Relaxed point defects in SiB3 (Imma)

Each is one defect in a periodic cell, named by the atoms that it adds and removes. Nearby atoms may have rearranged, and its site needn't be the most stable one. Unless it was free, the lattice is the bulk crystal's, which may come from another functional.

One interstitial As atom (AsB96Si32, charge -1), loosely relaxed in r2SCAN:
129
Lattice="8.3643 0 6.2055 -8.3643 0 6.2055 0 -12.5546 0" pbc="T T T"
Si 0.009 -10.602 0.012
Si -0.005 -8.235 0.011
B -0.114 -5.491 1.638
B -0.116 -0.789 1.638
B -0.033 -11.577 1.716
B -0.035 -7.26 1.715
B 1.413 -12.547 2.114
B 1.412 -6.291 2.114
B -1.514 -12.445 2.165
B -1.515 -6.388 2.161
Si 1.426 -3.147 2.422
Si -1.977 -3.139 2.709
B 0.747 -4.87 2.984
B 0.746 -1.416 2.981
B 0.934 -11.152 3.115
B -0.931 -11.106 3.146
Si -4.181 -10.602 3.111
Si -4.191 -8.234 3.111
B -0.936 -7.727 3.142
B 0.928 -7.686 3.116
B -1.021 -4.931 3.064
Si -4.182 -4.342 3.127
Si -4.191 -1.939 3.129
B -1.023 -1.35 3.066
Si -1.943 -9.417 3.544
Si 1.934 -9.419 3.493
B 1.453 -6.218 4.029
B 1.457 -0.067 4.027
B -1.482 -12.538 4.084
B -1.486 -6.295 4.082
As 2.851 -3.141 4.059
B 0.014 -11.695 4.521
B 0.008 -7.141 4.521
B -0.037 -5.34 4.463
B -0.035 -0.942 4.463
B -4.178 -11.68 4.802
B 4.219 -11.641 4.812
B -4.182 -7.156 4.802
B 4.214 -7.196 4.811
B -4.169 -5.351 4.829
B 4.294 -5.437 4.846
B -4.166 -0.93 4.83
B 4.298 -0.845 4.849
B -5.637 -6.258 5.249
B 2.748 -6.25 5.219
B -5.633 -0.023 5.248
B 2.752 -0.032 5.218
B 5.703 -12.495 5.308
B -2.722 -6.282 5.261
B 5.698 -6.342 5.303
B -2.718 0.001 5.264
Si -6.117 -9.417 5.822
Si -2.249 -9.418 5.838
Si 2.236 -9.417 5.794
Si 6.136 -9.418 5.814
B -5.117 -11.144 6.202
B -3.26 -11.134 6.208
B 3.242 -11.13 6.185
B 5.119 -11.092 6.229
Si 0.025 -10.613 6.219
Si 0.01 -8.223 6.218
B -5.12 -7.691 6.204
B -3.264 -7.703 6.207
B 3.24 -7.707 6.187
B 5.115 -7.745 6.226
B -5.1 -4.867 6.231
B -3.245 -4.872 6.234
Si 0.016 -4.328 6.175
Si 0.006 -1.954 6.176
Si 8.301 -1.927 6.163
B -5.098 -1.414 6.231
B -3.243 -1.408 6.237
B 3.314 -4.907 6.259
B 5.145 -4.918 6.254
B 3.315 -1.376 6.26
B 5.146 -1.362 6.258
Si -6.141 -3.139 6.485
Si -2.236 -3.142 6.632
Si 2.34 -3.14 6.589
Si 6.108 -3.143 6.606
B -5.66 -12.548 7.173
B -2.715 -12.521 7.174
B 2.736 -12.512 7.175
B 5.637 -12.463 7.204
B 5.636 -6.374 7.201
B -5.661 -6.287 7.173
B -2.717 -6.314 7.174
B 2.735 -6.323 7.177
B -4.193 -11.624 7.608
B 4.17 -11.572 7.61
B 4.17 -7.265 7.61
B -4.194 -7.21 7.608
B -4.176 -5.414 7.634
B -4.176 -0.865 7.635
B 4.199 -5.458 7.653
B 4.198 -0.822 7.655
B 0.018 -11.612 7.92
B 0.016 -7.223 7.919
B 0.024 -5.421 7.876
B 0.023 -0.858 7.876
B -1.447 -12.523 8.345
B 1.481 -12.525 8.342
B -1.449 -6.309 8.344
B 1.48 -6.311 8.343
Si -1.867 -3.138 8.938
Si 1.951 -3.141 8.929
B -0.907 -11.132 9.326
B 0.956 -11.137 9.323
Si -4.166 -10.606 9.3
Si -4.179 -8.23 9.299
B -0.911 -7.702 9.323
B 0.952 -7.699 9.324
B -0.888 -4.874 9.283
B 0.95 -4.878 9.287
B -0.887 -1.405 9.284
B 0.951 -1.402 9.284
Si -3.932 -4.468 9.362
Si -3.933 -1.811 9.361
Si -1.919 -9.417 9.711
Si 1.945 -9.418 9.722
B -1.434 -12.547 10.286
B -1.437 -6.287 10.284
B 1.482 -6.263 10.27
B 1.486 -0.019 10.269
B 0.031 -11.674 10.726
B 0.025 -7.162 10.725
B 0.014 -5.361 10.684
B 0.016 -0.92 10.684
Si -0.05 -4.352 12.368

One interstitial As atom (AsB96Si32, charge +1), loosely relaxed in r2SCAN:
129
Lattice="8.3643 0 6.2055 -8.3643 0 6.2055 0 -12.5546 0" pbc="T T T"
B -0.087 -11.633 1.711
B 0.054 -7.249 1.698
B 0.037 -5.434 1.67
B -0.065 -0.874 1.669
B -1.541 -12.552 2.136
B 1.397 -12.526 2.119
B -1.428 -6.319 2.112
B 1.5 -6.317 2.15
Si -1.947 -3.163 2.693
Si 1.912 -3.136 2.687
B -0.987 -11.161 3.121
B 0.871 -11.151 3.125
Si 4.178 -10.638 3.132
Si -4.11 -8.213 3.067
B -0.902 -7.703 3.102
B -0.901 -4.876 3.061
B 0.953 -4.873 3.08
Si -4.183 -4.332 3.12
Si 4.179 -4.34 3.124
Si 4.129 -1.958 3.105
B -0.991 -1.426 3.079
B 0.867 -1.423 3.062
B 0.944 -7.684 3.158
Si -1.929 -9.417 3.496
Si 1.953 -9.429 3.538
B -1.44 -6.25 4.042
B 1.395 -0.05 4.049
B 1.476 -6.256 4.084
B -1.522 -0.035 4.067
B -0.055 -11.704 4.517
B 0.001 -7.141 4.524
B 0.012 -5.338 4.485
B -0.059 -0.954 4.481
B 4.064 -11.762 4.778
B -4.22 -11.646 4.781
B 4.192 -7.153 4.808
B -4.103 -7.146 4.778
B 4.192 -5.358 4.819
B -4.163 -5.347 4.815
B 4.107 -0.985 4.813
B -4.24 -0.902 4.813
Si -5.99 -9.275 5.114
B -5.706 -12.535 5.246
B -5.607 -6.282 5.243
B -2.668 -6.224 5.238
B 2.625 -0.091 5.233
B -2.769 -0.007 5.246
B 5.557 -0.044 5.237
B 2.729 -6.268 5.252
B 5.664 -6.279 5.257
Si 5.895 -9.538 5.827
Si -2.234 -9.415 5.803
B 3.142 -11.234 6.181
B 4.916 -11.176 6.16
B -5.157 -11.069 6.181
B -3.284 -11.119 6.19
Si -0.043 -10.634 6.211
As 7.98 -10.54 6.225
Si 2.191 -9.432 6.192
Si -7.998 -8.339 6.209
Si -0.035 -8.212 6.213
B -4.961 -7.725 6.184
B -3.158 -7.651 6.191
B 3.27 -7.688 6.199
B 5.118 -7.717 6.208
B -5.098 -4.874 6.221
B 3.261 -4.874 6.226
B 5.122 -4.878 6.219
B -3.235 -4.846 6.222
Si -0.019 -4.331 6.189
Si -0.03 -1.954 6.187
Si 8.308 -1.957 6.184
B 3.181 -1.467 6.22
B -5.167 -1.386 6.215
B -3.312 -1.393 6.225
B 5.052 -1.444 6.215
Si 2.212 -3.179 6.623
Si 6.098 -3.151 6.596
Si -6.132 -3.139 6.591
Si -2.274 -3.113 6.614
B 5.563 -0.002 7.15
B -5.709 -12.502 7.154
B -2.772 -12.522 7.167
B -5.604 -6.316 7.165
B -2.671 -6.263 7.174
B 2.729 -6.296 7.171
B 5.666 -6.308 7.164
B 2.636 -0.044 7.177
Si -5.965 -9.257 7.332
B 4.093 -11.687 7.583
B -4.225 -11.59 7.595
B -4.101 -7.206 7.609
B 4.194 -7.193 7.596
B -4.162 -5.406 7.628
B 4.196 -5.407 7.628
B 4.12 -0.919 7.619
B -4.244 -0.846 7.624
B -0.065 -11.646 7.914
B -0.016 -7.196 7.911
B -0.003 -5.395 7.898
B -0.062 -0.892 7.895
B -1.524 -12.548 8.346
B 1.464 -6.288 8.326
B -1.451 -6.289 8.374
B 1.394 -0.009 8.353
Si 1.951 -9.428 8.915
Si -1.955 -3.155 8.926
Si 1.905 -3.141 8.929
B -0.991 -11.151 9.316
B 0.869 -11.146 9.313
Si 4.192 -10.631 9.252
Si -4.108 -8.222 9.335
B -0.917 -7.708 9.339
B 0.936 -7.685 9.281
B -0.913 -4.876 9.321
B 0.941 -4.876 9.306
Si 4.138 -1.952 9.335
B -0.987 -1.421 9.303
B 0.87 -1.418 9.31
Si -1.959 -9.43 9.752
B -1.435 -6.285 10.303
B 1.497 -6.288 10.258
B -1.538 -0.028 10.269
B 1.401 0.001 10.281
B -0.075 -11.673 10.726
B 0.049 -7.205 10.733
B 0.031 -5.384 10.714
B -0.059 -0.922 10.709
Si 0.022 -4.35 12.392

One interstitial As atom (AsB96Si32, charge +3), loosely relaxed in r2SCAN:
129
Lattice="8.3643 0 6.2055 -8.3643 0 6.2055 0 -12.5546 0" pbc="T T T"
B -0.039 -11.667 1.637
B -0.039 -7.192 1.637
B -0.024 -5.399 1.61
B -0.026 -0.905 1.61
B -1.495 -6.286 2.07
B 1.439 -6.294 2.067
B -1.494 -0.016 2.072
B 1.44 -0.011 2.065
Si -1.959 -3.151 2.634
Si 1.918 -3.153 2.634
B -0.964 -11.172 3.04
B 0.873 -11.199 3.039
As 1.976 -9.428 3.046
B -0.966 -7.687 3.038
B 0.869 -7.66 3.041
B -0.949 -4.864 3.018
B 0.906 -4.865 3.018
B -0.948 -1.441 3.02
B 0.907 -1.438 3.016
Si -1.925 -9.429 3.44
B -1.494 -6.254 3.991
B 1.441 -6.267 3.991
B -1.491 -0.049 3.994
B 1.445 -0.039 3.989
B -0.03 -11.714 4.441
B -0.035 -7.145 4.441
B -0.022 -5.349 4.422
B -0.019 -0.956 4.422
B -4.206 -11.689 4.738
B 4.187 -11.713 4.713
B -4.212 -7.171 4.738
B 4.181 -7.146 4.711
B -4.211 -5.361 4.747
B 4.169 -5.347 4.741
B 4.172 -0.957 4.741
B -4.208 -0.943 4.747
B -5.667 -6.279 5.194
B -2.741 -6.265 5.167
B 2.703 -6.264 5.154
B 5.637 -6.261 5.176
B -5.664 -0.024 5.192
B -2.737 -0.041 5.169
B 2.707 -0.038 5.153
B 5.641 -0.044 5.179
Si -2.295 -9.43 5.736
Si 2.205 -9.43 5.71
Si 6.079 -9.43 5.76
B -3.262 -11.165 6.131
B 3.247 -11.166 6.08
B 5.101 -11.164 6.124
Si -0.076 -10.634 6.107
Si -0.089 -8.225 6.107
B -3.264 -7.693 6.129
B 3.242 -7.693 6.081
B 5.098 -7.694 6.122
B -3.271 -4.868 6.145
B 3.233 -4.873 6.145
Si -0.002 -4.344 6.118
Si -0.012 -1.96 6.119
B -3.271 -1.435 6.146
B 3.234 -1.431 6.143
B -5.115 -11.171 6.161
Si 8.295 -10.636 6.17
Si 8.281 -8.221 6.169
B -5.119 -7.688 6.164
B -5.127 -4.871 6.157
B 5.087 -4.869 6.151
B -5.126 -1.434 6.154
B 5.088 -1.434 6.153
Si -6.161 -9.43 6.459
Si -6.133 -3.151 6.536
Si -2.254 -3.153 6.529
Si 2.23 -3.151 6.531
Si 6.095 -3.153 6.536
B 2.699 -12.544 7.08
B -5.654 -6.291 7.122
B -2.722 -6.295 7.092
B 2.698 -6.313 7.082
B 5.622 -6.3 7.102
B -5.654 -0.011 7.119
B -2.722 -0.011 7.093
B 5.622 -0.005 7.104
B -4.174 -11.667 7.537
B 4.156 -11.636 7.514
B -4.174 -7.191 7.537
B 4.156 -7.222 7.513
B -4.185 -5.396 7.56
B 4.154 -5.417 7.554
B -4.187 -0.908 7.56
B 4.153 -0.887 7.553
B -0.015 -11.611 7.841
B -0.016 -7.247 7.841
B 0.002 -5.43 7.814
B 0 -0.874 7.814
Si 1.851 -9.424 8.053
B -1.473 -12.547 8.272
B 1.462 -12.539 8.269
B -1.474 -6.309 8.271
B 1.461 -6.321 8.272
Si -1.926 -3.15 8.835
Si 1.922 -3.153 8.838
Si -4.075 -10.68 9.228
Si 4.219 -10.64 9.232
Si -4.089 -8.181 9.227
Si 4.201 -8.223 9.232
B -0.961 -7.703 9.25
B -0.923 -4.882 9.219
B 0.927 -4.888 9.223
B -0.923 -1.422 9.221
B 0.927 -1.415 9.22
B -0.958 -11.155 9.251
B 0.929 -11.126 9.257
B 0.924 -7.73 9.259
Si -4.185 -4.333 9.258
Si 4.159 -4.346 9.257
Si -4.196 -1.97 9.258
Si 4.15 -1.959 9.257
Si -1.932 -9.428 9.673
B -1.475 -6.269 10.201
B 1.462 -6.289 10.205
B -1.472 -0.032 10.204
B 1.465 -0.017 10.203
Si 1.974 -9.43 10.314
B 0.001 -5.374 10.629
B 0.004 -0.93 10.629
B -0.014 -11.669 10.659
B -0.02 -7.187 10.659
Si -0.006 -4.341 12.316
Si -0.016 -1.963 12.317

One interstitial As atom (AsB96Si32, atomic moments summing to 0.6 μB), loosely relaxed in r2SCAN:
129
Lattice="8.3643 0 6.2055 -8.3643 0 6.2055 0 -12.5546 0" pbc="T T T"
Si 0.008 -10.606 0.019
Si -0.009 -8.236 0.01
B -0.107 -5.482 1.639
B -0.018 -11.596 1.719
B -0.033 -7.255 1.71
B -0.081 -0.821 1.652
B 1.433 -12.552 2.127
B -1.517 -6.379 2.144
B 1.414 -6.291 2.119
B -1.495 -12.476 2.161
Si 1.51 -3.174 2.415
Si -1.969 -3.143 2.712
B 0.744 -4.876 3.002
B 0.79 -1.417 3.019
B 0.935 -11.154 3.12
B -0.925 -11.124 3.141
Si -4.18 -10.605 3.109
B -0.943 -7.727 3.13
B 0.92 -7.688 3.116
B -1.026 -4.93 3.062
Si -4.177 -4.343 3.128
Si -4.185 -1.939 3.134
B -0.997 -1.375 3.079
Si -1.946 -9.427 3.533
Si 1.933 -9.419 3.491
B 1.436 -6.222 4.033
B 1.462 -0.06 4.043
B -1.475 -12.552 4.084
B -1.496 -6.299 4.071
As 2.863 -3.131 4.117
B 0.013 -11.697 4.527
B -0.007 -7.147 4.518
B -0.052 -5.347 4.466
B -0.025 -0.943 4.479
B -4.179 -11.681 4.804
B 4.211 -11.65 4.809
B -4.19 -7.158 4.795
B 4.184 -7.167 4.788
B -4.176 -5.355 4.823
B 4.235 -5.39 4.836
B -4.169 -0.931 4.832
B 4.276 -0.862 4.85
B -5.644 -6.26 5.25
B -2.729 -6.286 5.249
B 2.721 -6.237 5.221
B 2.748 -0.034 5.228
B 5.693 -12.511 5.296
B 5.668 -6.302 5.267
B -5.634 -0.023 5.256
B -2.717 -0.004 5.259
Si -6.12 -9.419 5.823
Si -2.247 -9.421 5.832
Si 2.235 -9.416 5.792
Si 6.128 -9.41 5.807
B -5.114 -11.147 6.207
B -3.258 -11.136 6.208
B 3.247 -11.131 6.188
B 5.12 -11.098 6.223
Si 0.021 -10.613 6.221
Si 0.003 -8.224 6.217
B -5.123 -7.693 6.202
B -3.267 -7.705 6.198
B 3.23 -7.694 6.176
B 5.098 -7.72 6.194
B -5.101 -4.87 6.225
B -3.243 -4.875 6.221
B 5.123 -4.893 6.244
Si 0.01 -4.333 6.175
Si 0.013 -1.952 6.187
Si 8.315 -1.937 6.168
B -5.096 -1.416 6.235
B -3.24 -1.409 6.233
B 3.286 -4.885 6.267
B 3.306 -1.383 6.273
B 5.14 -1.372 6.258
Si -6.133 -3.143 6.456
Si -2.231 -3.142 6.608
Si 6.104 -3.138 6.612
Si 2.315 -3.129 6.67
B -5.65 -12.551 7.183
B -2.71 -12.525 7.174
B 2.739 -12.514 7.183
B 5.646 -12.48 7.199
B 5.628 -6.351 7.179
B -5.66 -6.286 7.176
B -2.715 -6.317 7.162
B 2.724 -6.311 7.175
B -4.186 -11.627 7.611
B 4.179 -11.58 7.609
B -4.192 -7.212 7.602
B 4.165 -7.249 7.593
B -4.168 -5.417 7.621
B 4.191 -5.445 7.646
B -4.167 -0.872 7.637
B 4.201 -0.827 7.658
B 0.021 -11.61 7.923
B 0.015 -7.223 7.917
B 0.023 -5.421 7.875
B 0.029 -0.857 7.882
B -1.443 -12.522 8.344
B 1.485 -12.522 8.35
B -1.45 -6.312 8.334
B 1.475 -6.31 8.346
Si -1.832 -3.133 8.908
Si 1.954 -3.139 9.004
B -0.908 -11.131 9.327
B 0.952 -11.134 9.328
Si -4.166 -10.606 9.301
Si -4.189 -8.228 9.292
Si 4.173 -8.232 9.301
B -0.917 -7.702 9.319
B 0.943 -7.699 9.326
B -0.892 -4.884 9.281
B 0.945 -4.878 9.292
Si -3.888 -4.405 9.313
B -0.88 -1.393 9.29
B 0.953 -1.397 9.297
Si -3.872 -1.849 9.352
Si -1.927 -9.416 9.707
Si 1.949 -9.416 9.722
B -1.436 -12.547 10.287
B -1.45 -6.282 10.273
B 1.472 -6.264 10.276
B 1.484 -0.015 10.28
B 0.025 -11.671 10.73
B 0.012 -7.161 10.724
B 0.004 -5.361 10.687
B 0.015 -0.916 10.695
Si -0.048 -4.35 12.37

One interstitial As atom (AsB96Si32, charge +2, atomic moments summing to 0.6 μB), loosely relaxed in r2SCAN:
129
Lattice="8.3643 0 6.2055 -8.3643 0 6.2055 0 -12.5546 0" pbc="T T T"
B -0.064 -11.646 1.727
B 0.033 -7.237 1.712
B 0.018 -5.426 1.675
B -0.044 -0.883 1.675
B 1.417 -12.531 2.129
B -1.447 -6.313 2.12
B -1.519 -0.004 2.143
B 1.481 -6.31 2.155
Si -1.948 -3.158 2.698
Si 1.914 -3.14 2.694
B -0.978 -11.16 3.124
B 0.885 -11.15 3.134
Si 4.193 -10.634 3.13
Si -4.129 -8.216 3.066
B -0.919 -7.702 3.108
B -0.919 -4.875 3.07
B 0.935 -4.869 3.085
Si -4.188 -4.333 3.122
Si 4.173 -4.338 3.123
Si 4.136 -1.957 3.109
B -0.969 -1.431 3.087
B 0.888 -1.423 3.074
B 0.933 -7.682 3.159
Si -1.932 -9.419 3.499
Si 1.944 -9.426 3.573
B -1.46 -6.257 4.048
B 1.462 -6.253 4.086
B -1.507 -0.036 4.071
B 1.417 -0.039 4.058
B -0.043 -11.701 4.522
B -0.011 -7.142 4.526
B -0.004 -5.341 4.49
B -0.04 -0.95 4.488
B -4.211 -11.652 4.782
B 4.115 -11.739 4.788
B -4.147 -7.161 4.78
B 4.18 -7.145 4.806
B -4.185 -5.354 4.813
B 4.183 -5.351 4.818
B 4.132 -0.973 4.813
B -4.231 -0.908 4.813
Si -6.026 -9.333 5.096
B -5.696 -12.544 5.243
B -5.637 -6.275 5.24
B -2.699 -6.244 5.237
B 2.66 -0.063 5.238
B 5.591 -0.051 5.24
B -2.758 -0.014 5.247
B 2.717 -6.26 5.252
B 5.652 -6.271 5.25
Si 5.934 -9.483 5.785
Si -2.243 -9.419 5.805
B 3.188 -11.206 6.19
B 4.998 -11.185 6.181
B -5.149 -11.086 6.182
B -3.273 -11.127 6.192
Si -0.045 -10.634 6.213
As 8.052 -10.585 6.217
Si 2.197 -9.427 6.196
Si -8.079 -8.274 6.209
Si -0.043 -8.21 6.212
B -5.037 -7.713 6.184
B -3.199 -7.673 6.191
B 3.257 -7.679 6.2
B 5.104 -7.699 6.207
B -5.116 -4.873 6.221
B -3.258 -4.86 6.221
B 3.255 -4.866 6.224
B 5.115 -4.872 6.218
Si -0.022 -4.33 6.187
Si -0.026 -1.957 6.186
Si 8.324 -1.961 6.185
B 3.205 -1.452 6.22
B -5.16 -1.393 6.217
B -3.307 -1.402 6.224
B 5.069 -1.445 6.217
Si 2.219 -3.164 6.616
Si 6.103 -3.152 6.601
Si -6.136 -3.139 6.595
Si -2.281 -3.126 6.61
B -5.698 -12.511 7.157
B -2.762 -12.53 7.168
B -5.635 -6.308 7.168
B -2.701 -6.282 7.174
B 2.719 -6.287 7.171
B 5.655 -6.301 7.167
B 2.667 -0.027 7.177
B 5.594 -0.013 7.161
Si -5.979 -9.32 7.369
B 4.13 -11.679 7.591
B -4.216 -11.597 7.596
B -4.146 -7.218 7.605
B 4.184 -7.187 7.598
B -4.183 -5.41 7.628
B 4.188 -5.4 7.628
B -4.236 -0.853 7.626
B 4.14 -0.914 7.623
B -0.054 -11.651 7.908
B -0.023 -7.192 7.904
B -0.015 -5.392 7.892
B -0.047 -0.895 7.889
B 1.453 -6.282 8.323
B -1.512 0.001 8.343
B 1.412 -0.007 8.344
B -1.468 -6.292 8.364
Si 1.945 -9.425 8.898
Si -1.959 -3.153 8.92
Si 1.91 -3.143 8.92
B -0.979 -11.156 9.31
B 0.883 -11.15 9.301
Si 4.209 -10.629 9.261
Si -4.134 -8.22 9.336
B -0.927 -7.702 9.324
B 0.927 -7.681 9.278
B -0.929 -4.873 9.312
B 0.925 -4.869 9.299
Si 4.143 -1.955 9.335
B -0.97 -1.428 9.298
B 0.887 -1.422 9.301
Si -1.946 -9.426 9.712
B -1.453 -6.279 10.291
B 1.478 -6.28 10.252
B -1.517 -0.036 10.266
B 1.421 -0.008 10.27
B -0.054 -11.691 10.705
B 0.029 -7.19 10.715
B 0.013 -5.374 10.707
B -0.04 -0.933 10.704
Si 0.009 -4.349 12.392
